Relaxed structures from a DFT study of an adlayer of OH on N/Ti-terminated TiN(100)

They can include metastable forms and reference structures, such as a clean host or a free molecule. Learned potentials proposed many of the starting structures, and made any amorphous part.

A slab (HN48OTi48), relaxed in rev-vdW-DF2 with the first 48 atoms held:
98
Lattice="10.7848 0 0 -4.148 9.9552 0 0 0 22.5" pbc="T T F"
N 0.01 0 6
Ti 2.084 0.415 6
N 4.158 0.83 6
Ti 6.232 1.244 6
N 8.306 1.659 6
Ti -0.405 2.074 6
N 1.669 2.489 6
Ti 3.743 2.904 6
N 5.817 3.318 6
Ti 7.891 3.733 6
N -0.82 4.148 6
Ti 1.254 4.563 6
N 3.328 4.978 6
Ti 5.402 5.392 6
N 7.476 5.807 6
Ti -1.234 6.222 6
N 0.84 6.637 6
Ti 2.914 7.052 6
N 4.988 7.466 6
Ti 7.062 7.881 6
N -1.649 8.296 6
Ti 0.425 8.711 6
N 2.499 9.126 6
Ti 4.573 9.54 6
Ti 0.01 0 8.115
N 2.084 0.415 8.115
Ti 4.158 0.83 8.115
N 6.232 1.244 8.115
Ti 8.306 1.659 8.115
N -0.405 2.074 8.115
Ti 1.669 2.489 8.115
N 3.743 2.904 8.115
Ti 5.817 3.318 8.115
N 7.891 3.733 8.115
Ti -0.82 4.148 8.115
N 1.254 4.563 8.115
Ti 3.328 4.978 8.115
N 5.402 5.392 8.115
Ti 7.476 5.807 8.115
N -1.234 6.222 8.115
Ti 0.84 6.637 8.115
N 2.914 7.052 8.115
Ti 4.988 7.466 8.115
N 7.062 7.881 8.115
Ti -1.649 8.296 8.115
N 0.425 8.711 8.115
Ti 2.499 9.126 8.115
N 4.573 9.54 8.115
Ti 2.048 0.402 10.221
N 4.151 0.828 10.245
Ti 6.239 1.25 10.221
N 8.309 1.657 10.242
Ti -0.402 2.04 10.216
N 1.67 2.489 10.245
Ti 3.749 2.908 10.223
N 5.818 3.317 10.24
Ti 7.888 3.722 10.22
N -0.819 4.143 10.244
Ti 1.257 4.571 10.224
N 3.328 4.978 10.243
Ti 5.4 5.385 10.224
N 7.476 5.813 10.244
Ti -1.231 6.233 10.22
N 0.839 6.638 10.24
Ti 2.907 7.047 10.223
N 4.988 7.466 10.244
Ti 7.06 7.916 10.216
N -1.652 8.298 10.243
Ti 0.417 8.705 10.221
N 2.506 9.128 10.246
Ti 4.611 9.553 10.226
N 0.011 0 10.276
Ti 4.163 0.833 12.23
Ti 8.309 1.661 12.234
Ti 1.665 2.486 12.236
Ti 5.818 3.317 12.236
Ti -0.819 4.159 12.229
Ti 3.327 4.977 12.238
Ti 7.477 5.797 12.229
Ti 0.838 6.638 12.236
Ti 4.992 7.466 12.232
Ti -1.653 8.297 12.238
Ti 2.491 9.123 12.231
N -0.406 2.09 12.343
N 7.063 7.864 12.343
N 2.092 0.418 12.362
N 6.231 1.242 12.385
N 3.742 2.902 12.386
N 7.894 3.734 12.385
N 1.253 4.561 12.386
N 5.404 5.394 12.387
N -1.237 6.221 12.384
N 2.915 7.053 12.387
N 0.426 8.713 12.384
N 4.565 9.537 12.373
Ti 0.013 0 12.579
O 0.04 0.003 14.45
H 5.892 9.805 14.997

A slab (H4N48O4Ti48), relaxed in rev-vdW-DF2 with the first 48 atoms held:
104
Lattice="10.7848 0 0 -4.148 9.9552 0 0 0 22.5" pbc="T T F"
N 0.01 0 6
Ti 2.084 0.415 6
N 4.158 0.83 6
Ti 6.232 1.244 6
N 8.306 1.659 6
Ti -0.405 2.074 6
N 1.669 2.489 6
Ti 3.743 2.904 6
N 5.817 3.318 6
Ti 7.891 3.733 6
N -0.82 4.148 6
Ti 1.254 4.563 6
N 3.328 4.978 6
Ti 5.402 5.392 6
N 7.476 5.807 6
Ti -1.234 6.222 6
N 0.84 6.637 6
Ti 2.914 7.052 6
N 4.988 7.466 6
Ti 7.062 7.881 6
N -1.649 8.296 6
Ti 0.425 8.711 6
N 2.499 9.126 6
Ti 4.573 9.54 6
Ti 0.01 0 8.115
N 2.084 0.415 8.115
Ti 4.158 0.83 8.115
N 6.232 1.244 8.115
Ti 8.306 1.659 8.115
N -0.405 2.074 8.115
Ti 1.669 2.489 8.115
N 3.743 2.904 8.115
Ti 5.817 3.318 8.115
N 7.891 3.733 8.115
Ti -0.82 4.148 8.115
N 1.254 4.563 8.115
Ti 3.328 4.978 8.115
N 5.402 5.392 8.115
Ti 7.476 5.807 8.115
N -1.234 6.222 8.115
Ti 0.84 6.637 8.115
N 2.914 7.052 8.115
Ti 4.988 7.466 8.115
N 7.062 7.881 8.115
Ti -1.649 8.296 8.115
N 0.425 8.711 8.115
Ti 2.499 9.126 8.115
N 4.573 9.54 8.115
Ti 2.051 0.439 10.218
N 4.151 0.836 10.247
Ti 6.232 1.245 10.216
N 8.314 1.655 10.247
Ti -0.37 2.053 10.218
Ti 3.71 2.928 10.218
N 5.81 3.324 10.247
Ti 7.891 3.734 10.216
N -0.811 4.144 10.247
Ti 1.289 4.542 10.218
Ti 5.369 5.416 10.218
N 7.469 5.813 10.247
Ti -1.234 6.222 10.216
N 0.848 6.632 10.247
Ti 2.948 7.03 10.218
Ti 7.029 7.905 10.218
N -1.657 8.302 10.247
Ti 0.425 8.711 10.216
N 2.507 9.121 10.247
Ti 4.607 9.519 10.218
N 0.011 0.002 10.269
N 1.67 2.49 10.269
N 3.329 4.979 10.269
N 4.989 7.468 10.269
Ti 4.165 0.826 12.226
Ti 8.3 1.665 12.226
Ti 5.824 3.315 12.226
Ti -0.826 4.153 12.226
Ti 7.484 5.803 12.226
Ti 0.833 6.642 12.226
Ti -1.642 8.292 12.226
Ti 2.492 9.131 12.226
N 2.097 0.407 12.326
N -0.418 2.083 12.326
N 3.756 2.895 12.326
N 1.241 4.572 12.326
N 5.415 5.384 12.326
N 2.901 7.06 12.326
N 7.075 7.873 12.326
N 4.56 9.55 12.326
N 6.233 1.245 12.376
N 7.892 3.734 12.376
N -1.234 6.223 12.376
N 0.426 8.712 12.376
Ti 0.01 0 12.551
Ti 1.669 2.489 12.551
Ti 3.328 4.978 12.551
Ti 4.988 7.466 12.55
O 1.658 2.47 14.411
O 3.316 4.96 14.41
O 4.975 7.45 14.41
O 6.633 9.938 14.41
H 1.169 1.736 14.841
H 2.827 4.226 14.84
H 4.485 6.715 14.84
H 6.144 9.203 14.839

A slab (H4N48O4Ti48), relaxed in rev-vdW-DF2 with the first 48 atoms held:
104
Lattice="10.7848 0 0 -4.148 9.9552 0 0 0 22.5" pbc="T T F"
N 0.01 0 6
Ti 2.084 0.415 6
N 4.158 0.83 6
Ti 6.232 1.244 6
N 8.306 1.659 6
Ti -0.405 2.074 6
N 1.669 2.489 6
Ti 3.743 2.904 6
N 5.817 3.318 6
Ti 7.891 3.733 6
N -0.82 4.148 6
Ti 1.254 4.563 6
N 3.328 4.978 6
Ti 5.402 5.392 6
N 7.476 5.807 6
Ti -1.234 6.222 6
N 0.84 6.637 6
Ti 2.914 7.052 6
N 4.988 7.466 6
Ti 7.062 7.881 6
N -1.649 8.296 6
Ti 0.425 8.711 6
N 2.499 9.126 6
Ti 4.573 9.54 6
Ti 0.01 0 8.115
N 2.084 0.415 8.115
Ti 4.158 0.83 8.115
N 6.232 1.244 8.115
Ti 8.306 1.659 8.115
N -0.405 2.074 8.115
Ti 1.669 2.489 8.115
N 3.743 2.904 8.115
Ti 5.817 3.318 8.115
N 7.891 3.733 8.115
Ti -0.82 4.148 8.115
N 1.254 4.563 8.115
Ti 3.328 4.978 8.115
N 5.402 5.392 8.115
Ti 7.476 5.807 8.115
N -1.234 6.222 8.115
Ti 0.84 6.637 8.115
N 2.914 7.052 8.115
Ti 4.988 7.466 8.115
N 7.062 7.881 8.115
Ti -1.649 8.296 8.115
N 0.425 8.711 8.115
Ti 2.499 9.126 8.115
N 4.573 9.54 8.115
Ti 2.084 0.415 10.249
Ti 6.203 1.237 10.21
N 8.311 1.657 10.246
Ti -0.36 2.045 10.215
Ti 3.717 2.865 10.221
N 5.811 3.316 10.244
Ti 7.897 3.728 10.22
N -0.816 4.144 10.246
Ti 1.259 4.535 10.211
N 3.329 4.971 10.245
Ti 5.402 5.392 10.225
N 7.476 5.814 10.245
Ti -1.239 6.249 10.211
N 0.836 6.641 10.246
Ti 2.907 7.057 10.22
N 4.994 7.468 10.244
Ti 7.087 7.92 10.221
Ti 0.38 8.74 10.215
N 2.494 9.128 10.246
Ti 4.602 9.548 10.21
N 0.016 0 10.269
N 4.152 0.829 10.269
N 1.672 2.484 10.27
N -1.652 8.3 10.27
Ti 8.304 1.663 12.224
Ti 5.825 3.324 12.23
Ti -0.821 4.146 12.224
Ti 3.33 4.99 12.23
Ti 7.475 5.795 12.23
Ti 0.841 6.638 12.224
Ti 4.98 7.461 12.23
Ti 2.5 9.122 12.224
N 2.084 0.415 12.276
N 6.245 1.245 12.343
N -0.421 2.08 12.333
N 3.749 2.921 12.338
N 1.252 4.576 12.344
N -1.232 6.209 12.344
N 7.055 7.864 12.338
N 0.441 8.705 12.333
N 4.56 9.54 12.343
N 7.892 3.732 12.379
N 5.402 5.392 12.381
N 2.913 7.053 12.379
Ti 1.673 2.507 12.55
Ti 4.175 0.831 12.552
Ti -1.653 8.278 12.55
Ti 6.63 9.953 12.553
O 4.04 0.834 14.407
O 1.664 2.371 14.406
O -1.644 8.414 14.406
O -4.019 9.95 14.407
H 3.328 1.448 14.72
H 1.048 1.661 14.719
H -1.027 9.122 14.719
H -3.307 9.336 14.72

A slab (H4N48O4Ti48), relaxed in rev-vdW-DF2 with the first 48 atoms held:
104
Lattice="10.7848 0 0 -4.148 9.9552 0 0 0 22.5" pbc="T T F"
N 0.01 0 6
Ti 2.084 0.415 6
N 4.158 0.83 6
Ti 6.232 1.244 6
N 8.306 1.659 6
Ti -0.405 2.074 6
N 1.669 2.489 6
Ti 3.743 2.904 6
N 5.817 3.318 6
Ti 7.891 3.733 6
N -0.82 4.148 6
Ti 1.254 4.563 6
N 3.328 4.978 6
Ti 5.402 5.392 6
N 7.476 5.807 6
Ti -1.234 6.222 6
N 0.84 6.637 6
Ti 2.914 7.052 6
N 4.988 7.466 6
Ti 7.062 7.881 6
N -1.649 8.296 6
Ti 0.425 8.711 6
N 2.499 9.126 6
Ti 4.573 9.54 6
Ti 0.01 0 8.115
N 2.084 0.415 8.115
Ti 4.158 0.83 8.115
N 6.232 1.244 8.115
Ti 8.306 1.659 8.115
N -0.405 2.074 8.115
Ti 1.669 2.489 8.115
N 3.743 2.904 8.115
Ti 5.817 3.318 8.115
N 7.891 3.733 8.115
Ti -0.82 4.148 8.115
N 1.254 4.563 8.115
Ti 3.328 4.978 8.115
N 5.402 5.392 8.115
Ti 7.476 5.807 8.115
N -1.234 6.222 8.115
Ti 0.84 6.637 8.115
N 2.914 7.052 8.115
Ti 4.988 7.466 8.115
N 7.062 7.881 8.115
Ti -1.649 8.296 8.115
N 0.425 8.711 8.115
Ti 2.499 9.126 8.115
N 4.573 9.54 8.115
Ti 2.085 0.46 10.215
N 4.155 0.832 10.239
Ti 6.223 1.23 10.22
Ti -0.373 2.119 10.214
Ti 3.703 2.886 10.215
Ti 7.923 3.779 10.21
Ti 1.226 4.515 10.214
N 3.33 4.977 10.249
Ti 5.435 5.437 10.218
Ti -1.265 6.173 10.209
Ti 2.95 7.068 10.217
Ti 7.037 7.834 10.214
N -1.653 8.294 10.25
Ti 0.436 8.726 10.22
N 2.503 9.123 10.238
Ti 4.573 9.496 10.225
N -4.138 9.954 10.248
N 8.312 1.66 10.251
N 1.669 2.489 10.27
N 5.817 3.324 10.251
N -0.819 4.147 10.267
N 7.479 5.805 10.267
N 0.84 6.63 10.25
N 4.991 7.464 10.275
Ti 0.014 0 12.222
Ti 4.159 0.83 12.234
Ti 8.298 1.655 12.219
Ti 5.819 3.313 12.219
Ti 3.327 4.977 12.224
Ti 0.839 6.645 12.217
Ti -1.64 8.297 12.217
Ti 2.495 9.125 12.231
N -0.415 2.057 12.319
N 7.881 3.716 12.318
N 1.265 4.578 12.32
N 5.391 5.376 12.33
N -1.223 6.238 12.318
N 2.898 7.044 12.346
N 7.079 7.899 12.315
N 2.085 0.403 12.352
N 6.235 1.249 12.382
N 3.754 2.907 12.351
N 0.423 8.706 12.381
N 4.575 9.552 12.37
Ti -0.821 4.148 12.535
Ti 7.481 5.806 12.548
Ti 4.987 7.466 12.534
Ti 1.67 2.488 12.604
O 1.551 2.564 14.424
O -0.84 4.159 14.401
O 7.465 5.821 14.401
O 5.077 7.386 14.424
H 0.801 3.071 14.812
H -1.571 4.65 14.835
H 6.703 6.319 14.784
H 4.728 8.057 15.031

A slab (H4N48O4Ti48), relaxed in rev-vdW-DF2 with the first 48 atoms held:
104
Lattice="10.7848 0 0 -4.148 9.9552 0 0 0 22.5" pbc="T T F"
N 0.01 0 6
Ti 2.084 0.415 6
N 4.158 0.83 6
Ti 6.232 1.244 6
N 8.306 1.659 6
Ti -0.405 2.074 6
N 1.669 2.489 6
Ti 3.743 2.904 6
N 5.817 3.318 6
Ti 7.891 3.733 6
N -0.82 4.148 6
Ti 1.254 4.563 6
N 3.328 4.978 6
Ti 5.402 5.392 6
N 7.476 5.807 6
Ti -1.234 6.222 6
N 0.84 6.637 6
Ti 2.914 7.052 6
N 4.988 7.466 6
Ti 7.062 7.881 6
N -1.649 8.296 6
Ti 0.425 8.711 6
N 2.499 9.126 6
Ti 4.573 9.54 6
Ti 0.01 0 8.115
N 2.084 0.415 8.115
Ti 4.158 0.83 8.115
N 6.232 1.244 8.115
Ti 8.306 1.659 8.115
N -0.405 2.074 8.115
Ti 1.669 2.489 8.115
N 3.743 2.904 8.115
Ti 5.817 3.318 8.115
N 7.891 3.733 8.115
Ti -0.82 4.148 8.115
N 1.254 4.563 8.115
Ti 3.328 4.978 8.115
N 5.402 5.392 8.115
Ti 7.476 5.807 8.115
N -1.234 6.222 8.115
Ti 0.84 6.637 8.115
N 2.914 7.052 8.115
Ti 4.988 7.466 8.115
N 7.062 7.881 8.115
Ti -1.649 8.296 8.115
N 0.425 8.711 8.115
Ti 2.499 9.126 8.115
N 4.573 9.54 8.115
N 0.011 0.001 10.243
Ti 2.078 0.451 10.227
N 4.157 0.836 10.245
Ti 6.223 1.279 10.211
N 8.309 1.657 10.246
Ti -0.384 2.082 10.215
Ti 3.75 2.928 10.229
Ti 7.855 3.729 10.211
N -0.818 4.148 10.246
Ti 1.293 4.533 10.219
Ti 5.38 5.385 10.234
N 7.47 5.807 10.245
Ti -1.235 6.217 10.219
N 0.851 6.63 10.246
Ti 2.958 7.031 10.212
Ti 7.025 7.874 10.217
N -1.656 8.301 10.246
Ti 0.431 8.712 10.218
N 2.5 9.125 10.245
Ti 4.577 9.512 10.216
N 1.676 2.489 10.273
N 5.813 3.323 10.26
N 3.33 4.977 10.268
N 4.991 7.462 10.266
Ti 0.006 -0.001 12.23
Ti 4.162 0.826 12.229
Ti 8.297 1.666 12.222
Ti -0.814 4.15 12.226
Ti 7.481 5.811 12.231
Ti 0.829 6.642 12.223
Ti -1.638 8.291 12.226
Ti 2.501 9.118 12.224
N 6.24 1.237 12.347
N -0.419 2.07 12.341
N 3.751 2.889 12.295
N 7.901 3.73 12.344
N 1.242 4.57 12.335
N 5.413 5.396 12.307
N 2.902 7.063 12.317
N 2.085 0.406 12.375
N -1.235 6.223 12.378
N 7.069 7.885 12.354
N 0.427 8.711 12.377
N 4.573 9.549 12.351
Ti 1.662 2.482 12.541
Ti 3.324 4.983 12.488
Ti 5.83 3.31 12.608
Ti 4.991 7.474 12.612
O 1.7 2.612 14.426
O 5.706 3.402 14.417
O 3.363 4.932 14.397
O 4.899 7.349 14.428
H 4.936 3.953 14.717
H 2.74 4.253 14.75
H 4.377 6.606 14.811
H 1.748 1.863 15.04

A slab (H6N48O6Ti48), relaxed in rev-vdW-DF2 with the first 48 atoms held:
108
Lattice="10.7848 0 0 -4.148 9.9552 0 0 0 22.5" pbc="T T F"
N 0.01 0 6
Ti 2.084 0.415 6
N 4.158 0.83 6
Ti 6.232 1.244 6
N 8.306 1.659 6
Ti -0.405 2.074 6
N 1.669 2.489 6
Ti 3.743 2.904 6
N 5.817 3.318 6
Ti 7.891 3.733 6
N -0.82 4.148 6
Ti 1.254 4.563 6
N 3.328 4.978 6
Ti 5.402 5.392 6
N 7.476 5.807 6
Ti -1.234 6.222 6
N 0.84 6.637 6
Ti 2.914 7.052 6
N 4.988 7.466 6
Ti 7.062 7.881 6
N -1.649 8.296 6
Ti 0.425 8.711 6
N 2.499 9.126 6
Ti 4.573 9.54 6
Ti 0.01 0 8.115
N 2.084 0.415 8.115
Ti 4.158 0.83 8.115
N 6.232 1.244 8.115
Ti 8.306 1.659 8.115
N -0.405 2.074 8.115
Ti 1.669 2.489 8.115
N 3.743 2.904 8.115
Ti 5.817 3.318 8.115
N 7.891 3.733 8.115
Ti -0.82 4.148 8.115
N 1.254 4.563 8.115
Ti 3.328 4.978 8.115
N 5.402 5.392 8.115
Ti 7.476 5.807 8.115
N -1.234 6.222 8.115
Ti 0.84 6.637 8.115
N 2.914 7.052 8.115
Ti 4.988 7.466 8.115
N 7.062 7.881 8.115
Ti -1.649 8.296 8.115
N 0.425 8.711 8.115
Ti 2.499 9.126 8.115
N 4.573 9.54 8.115
Ti 2.117 0.461 10.209
Ti 6.202 1.196 10.209
Ti -0.371 2.12 10.209
Ti 3.713 2.855 10.209
Ti 7.924 3.78 10.21
Ti 1.224 4.514 10.21
Ti 5.436 5.439 10.209
Ti -1.265 6.173 10.21
Ti 2.947 7.098 10.209
Ti 7.032 7.832 10.209
Ti 0.458 8.757 10.209
Ti 4.543 9.492 10.21
N 4.16 0.828 10.267
N 8.307 1.658 10.253
N 1.671 2.487 10.267
N 5.819 3.317 10.253
N -0.818 4.147 10.267
N 3.33 4.976 10.253
N 7.478 5.806 10.267
N 0.841 6.636 10.253
N 4.989 7.465 10.267
N -1.648 8.295 10.253
N 2.501 9.124 10.268
N -4.137 9.954 10.253
Ti 8.307 1.659 12.211
Ti 5.818 3.318 12.211
Ti 3.329 4.977 12.211
Ti 0.84 6.636 12.211
Ti -1.649 8.295 12.21
Ti -4.137 9.954 12.21
N 2.074 0.397 12.32
N 6.244 1.261 12.321
N -0.415 2.056 12.32
N 3.755 2.92 12.321
N 7.881 3.715 12.32
N 1.266 4.579 12.321
N 5.392 5.374 12.32
N -1.222 6.238 12.321
N 2.903 7.034 12.32
N 7.074 7.897 12.321
N 0.414 8.693 12.32
N 4.585 9.556 12.321
Ti 4.158 0.829 12.548
Ti 1.669 2.488 12.549
Ti -0.819 4.147 12.547
Ti 7.477 5.807 12.548
Ti 4.987 7.466 12.548
Ti 2.499 9.125 12.548
O 4.138 0.841 14.4
O 1.651 2.5 14.401
O -0.839 4.159 14.4
O 7.456 5.817 14.4
O 4.968 7.478 14.4
O 2.48 9.137 14.4
H 3.411 1.323 14.849
H -1.566 4.642 14.849
H 6.73 6.3 14.85
H 4.242 7.963 14.849
H 1.753 9.62 14.849
H 0.924 2.983 14.851

A slab (H6N48O6Ti48), relaxed in rev-vdW-DF2 with the first 48 atoms held:
108
Lattice="10.7848 0 0 -4.148 9.9552 0 0 0 22.5" pbc="T T F"
N 0.01 0 6
Ti 2.084 0.415 6
N 4.158 0.83 6
Ti 6.232 1.244 6
N 8.306 1.659 6
Ti -0.405 2.074 6
N 1.669 2.489 6
Ti 3.743 2.904 6
N 5.817 3.318 6
Ti 7.891 3.733 6
N -0.82 4.148 6
Ti 1.254 4.563 6
N 3.328 4.978 6
Ti 5.402 5.392 6
N 7.476 5.807 6
Ti -1.234 6.222 6
N 0.84 6.637 6
Ti 2.914 7.052 6
N 4.988 7.466 6
Ti 7.062 7.881 6
N -1.649 8.296 6
Ti 0.425 8.711 6
N 2.499 9.126 6
Ti 4.573 9.54 6
Ti 0.01 0 8.115
N 2.084 0.415 8.115
Ti 4.158 0.83 8.115
N 6.232 1.244 8.115
Ti 8.306 1.659 8.115
N -0.405 2.074 8.115
Ti 1.669 2.489 8.115
N 3.743 2.904 8.115
Ti 5.817 3.318 8.115
N 7.891 3.733 8.115
Ti -0.82 4.148 8.115
N 1.254 4.563 8.115
Ti 3.328 4.978 8.115
N 5.402 5.392 8.115
Ti 7.476 5.807 8.115
N -1.234 6.222 8.115
Ti 0.84 6.637 8.115
N 2.914 7.052 8.115
Ti 4.988 7.466 8.115
N 7.062 7.881 8.115
Ti -1.649 8.296 8.115
N 0.425 8.711 8.115
Ti 2.499 9.126 8.115
N 4.573 9.54 8.115
Ti 2.089 0.446 10.224
Ti 6.232 1.245 10.216
Ti -0.404 2.043 10.229
Ti 3.726 2.888 10.226
Ti 7.896 3.689 10.205
N -0.812 4.142 10.246
Ti 1.3 4.534 10.211
Ti 5.363 5.414 10.213
N 7.469 5.808 10.249
Ti -1.234 6.221 10.216
N 0.848 6.638 10.249
Ti 2.955 7.032 10.214
Ti 7.018 7.915 10.213
N -1.656 8.302 10.246
Ti 0.42 8.755 10.204
N 2.504 9.122 10.25
Ti 4.588 9.559 10.223
N 0.015 0.004 10.27
N 4.158 0.834 10.257
N 8.307 1.657 10.257
N 1.665 2.487 10.271
N 5.812 3.324 10.25
N 3.33 4.972 10.266
N 4.988 7.474 10.265
Ti 5.819 3.318 12.224
Ti -0.829 4.156 12.221
Ti 7.485 5.816 12.217
Ti 0.831 6.63 12.216
Ti -1.637 8.289 12.221
Ti 2.497 9.128 12.223
N 2.088 0.4 12.296
N 6.233 1.246 12.324
N -0.404 2.085 12.309
N 3.75 2.906 12.306
N 7.884 3.743 12.339
N 1.243 4.573 12.32
N 5.415 5.386 12.318
N 2.902 7.059 12.322
N 7.074 7.876 12.328
N 0.433 8.703 12.341
N 4.559 9.537 12.297
N -1.233 6.223 12.377
Ti 1.669 2.496 12.51
Ti -4.133 9.947 12.503
Ti 4.17 0.817 12.608
Ti 8.294 1.673 12.608
Ti 3.327 4.983 12.557
Ti 4.987 7.464 12.555
O 10.727 0.017 14.402
O 4.052 0.901 14.41
O 8.43 1.61 14.409
O 1.686 2.43 14.404
O 3.309 4.958 14.407
O 5.002 7.442 14.406
H 9.205 1.086 14.738
H 3.297 1.446 14.75
H 1.081 1.767 14.803
H 6.248 9.147 14.818
H 2.809 4.248 14.861
H 4.505 6.734 14.868

A slab (H6N48O6Ti48), relaxed in rev-vdW-DF2 with the first 48 atoms held:
108
Lattice="10.7848 0 0 -4.148 9.9552 0 0 0 22.5" pbc="T T F"
N 0.01 0 6
Ti 2.084 0.415 6
N 4.158 0.83 6
Ti 6.232 1.244 6
N 8.306 1.659 6
Ti -0.405 2.074 6
N 1.669 2.489 6
Ti 3.743 2.904 6
N 5.817 3.318 6
Ti 7.891 3.733 6
N -0.82 4.148 6
Ti 1.254 4.563 6
N 3.328 4.978 6
Ti 5.402 5.392 6
N 7.476 5.807 6
Ti -1.234 6.222 6
N 0.84 6.637 6
Ti 2.914 7.052 6
N 4.988 7.466 6
Ti 7.062 7.881 6
N -1.649 8.296 6
Ti 0.425 8.711 6
N 2.499 9.126 6
Ti 4.573 9.54 6
Ti 0.01 0 8.115
N 2.084 0.415 8.115
Ti 4.158 0.83 8.115
N 6.232 1.244 8.115
Ti 8.306 1.659 8.115
N -0.405 2.074 8.115
Ti 1.669 2.489 8.115
N 3.743 2.904 8.115
Ti 5.817 3.318 8.115
N 7.891 3.733 8.115
Ti -0.82 4.148 8.115
N 1.254 4.563 8.115
Ti 3.328 4.978 8.115
N 5.402 5.392 8.115
Ti 7.476 5.807 8.115
N -1.234 6.222 8.115
Ti 0.84 6.637 8.115
N 2.914 7.052 8.115
Ti 4.988 7.466 8.115
N 7.062 7.881 8.115
Ti -1.649 8.296 8.115
N 0.425 8.711 8.115
Ti 2.499 9.126 8.115
N 4.573 9.54 8.115
Ti 2.055 0.402 10.23
N 4.153 0.833 10.249
Ti 6.23 1.287 10.207
N 8.315 1.655 10.245
Ti -0.37 2.046 10.209
Ti 3.746 2.934 10.227
Ti 7.852 3.719 10.206
Ti 1.298 4.546 10.211
Ti 5.373 5.38 10.23
N 7.472 5.81 10.249
Ti -1.236 6.265 10.207
N 0.848 6.632 10.245
Ti 2.948 7.023 10.209
Ti 7.064 7.912 10.227
Ti 0.385 8.696 10.206
Ti 4.617 9.524 10.211
N 0.013 0 10.272
N 1.677 2.486 10.262
N 5.811 3.324 10.262
N -0.818 4.149 10.251
N 3.331 4.978 10.272
N 4.995 7.463 10.262
N -1.656 8.301 10.262
N 2.5 9.127 10.251
Ti 4.164 0.826 12.223
Ti 8.298 1.667 12.219
Ti -0.813 4.146 12.209
Ti 7.483 5.803 12.223
Ti 0.832 6.645 12.219
Ti 2.506 9.123 12.209
N 2.095 0.42 12.309
N 6.239 1.234 12.343
N -0.415 2.086 12.315
N 3.744 2.887 12.301
N 7.905 3.734 12.341
N 1.244 4.57 12.324
N 5.413 5.398 12.309
N -1.228 6.212 12.343
N 2.904 7.064 12.315
N 7.062 7.864 12.301
N 0.439 8.711 12.341
N 4.562 9.547 12.324
Ti 0.002 0.006 12.502
Ti 3.321 4.983 12.502
Ti 1.669 2.49 12.563
Ti 5.833 3.309 12.605
Ti 4.987 7.468 12.563
Ti -1.634 8.286 12.605
O 1.63 2.481 14.408
O 5.718 3.401 14.409
O 3.357 4.932 14.402
O 4.949 7.459 14.408
O -1.749 8.379 14.409
O -4.11 9.909 14.402
H 4.951 3.935 14.741
H -2.515 8.913 14.741
H 2.732 4.299 14.817
H 6.05 9.277 14.817
H 1.139 1.763 14.86
H 4.457 6.74 14.86

A slab (H6N48O6Ti48), relaxed in rev-vdW-DF2 with the first 48 atoms held:
108
Lattice="10.7848 0 0 -4.148 9.9552 0 0 0 22.5" pbc="T T F"
N 0.01 0 6
Ti 2.084 0.415 6
N 4.158 0.83 6
Ti 6.232 1.244 6
N 8.306 1.659 6
Ti -0.405 2.074 6
N 1.669 2.489 6
Ti 3.743 2.904 6
N 5.817 3.318 6
Ti 7.891 3.733 6
N -0.82 4.148 6
Ti 1.254 4.563 6
N 3.328 4.978 6
Ti 5.402 5.392 6
N 7.476 5.807 6
Ti -1.234 6.222 6
N 0.84 6.637 6
Ti 2.914 7.052 6
N 4.988 7.466 6
Ti 7.062 7.881 6
N -1.649 8.296 6
Ti 0.425 8.711 6
N 2.499 9.126 6
Ti 4.573 9.54 6
Ti 0.01 0 8.115
N 2.084 0.415 8.115
Ti 4.158 0.83 8.115
N 6.232 1.244 8.115
Ti 8.306 1.659 8.115
N -0.405 2.074 8.115
Ti 1.669 2.489 8.115
N 3.743 2.904 8.115
Ti 5.817 3.318 8.115
N 7.891 3.733 8.115
Ti -0.82 4.148 8.115
N 1.254 4.563 8.115
Ti 3.328 4.978 8.115
N 5.402 5.392 8.115
Ti 7.476 5.807 8.115
N -1.234 6.222 8.115
Ti 0.84 6.637 8.115
N 2.914 7.052 8.115
Ti 4.988 7.466 8.115
N 7.062 7.881 8.115
Ti -1.649 8.296 8.115
N 0.425 8.711 8.115
Ti 2.499 9.126 8.115
N 4.573 9.54 8.115
Ti 2.086 0.41 10.24
Ti 6.234 1.255 10.216
Ti -0.401 2.035 10.223
Ti 3.723 2.9 10.226
N 5.812 3.318 10.246
Ti 7.894 3.679 10.204
Ti 1.305 4.548 10.209
Ti 5.358 5.375 10.21
Ti -1.23 6.259 10.206
N 0.839 6.64 10.245
Ti 2.911 7.016 10.212
N 4.993 7.475 10.247
Ti 7.095 7.929 10.212
Ti 0.376 8.736 10.211
Ti 4.59 9.596 10.207
N 0.015 0.001 10.268
N 4.157 0.834 10.262
N 8.307 1.66 10.263
N 1.666 2.484 10.265
N -0.814 4.147 10.25
N 3.33 4.972 10.267
N 7.471 5.806 10.251
N -1.651 8.302 10.27
N 2.497 9.122 10.252
Ti 5.82 3.326 12.229
Ti -0.83 4.143 12.213
Ti 7.484 5.81 12.214
Ti 0.841 6.635 12.222
Ti 4.98 7.454 12.218
Ti 2.503 9.134 12.215
N 2.086 0.416 12.272
N 6.235 1.243 12.323
N -0.409 2.088 12.304
N 3.75 2.907 12.306
N 7.888 3.744 12.344
N 1.24 4.573 12.313
N 5.412 5.399 12.347
N -1.235 6.207 12.339
N 2.915 7.064 12.343
N 7.053 7.863 12.334
N 0.444 8.709 12.332
N 4.562 9.526 12.313
Ti 1.673 2.502 12.493
Ti -4.147 9.952 12.501
Ti 4.172 0.822 12.56
Ti 8.3 1.664 12.61
Ti 3.329 4.989 12.606
Ti -1.653 8.281 12.558
O 0.055 0.053 14.392
O 4.021 0.851 14.398
O 8.429 1.581 14.415
O 1.695 2.441 14.387
O 3.238 4.871 14.417
O -1.654 8.417 14.402
H 3.317 1.476 14.708
H 1.058 1.774 14.736
H -1.047 9.122 14.738
H 9.145 1.048 14.83
H 2.71 4.155 14.837
H -3.425 9.387 14.765
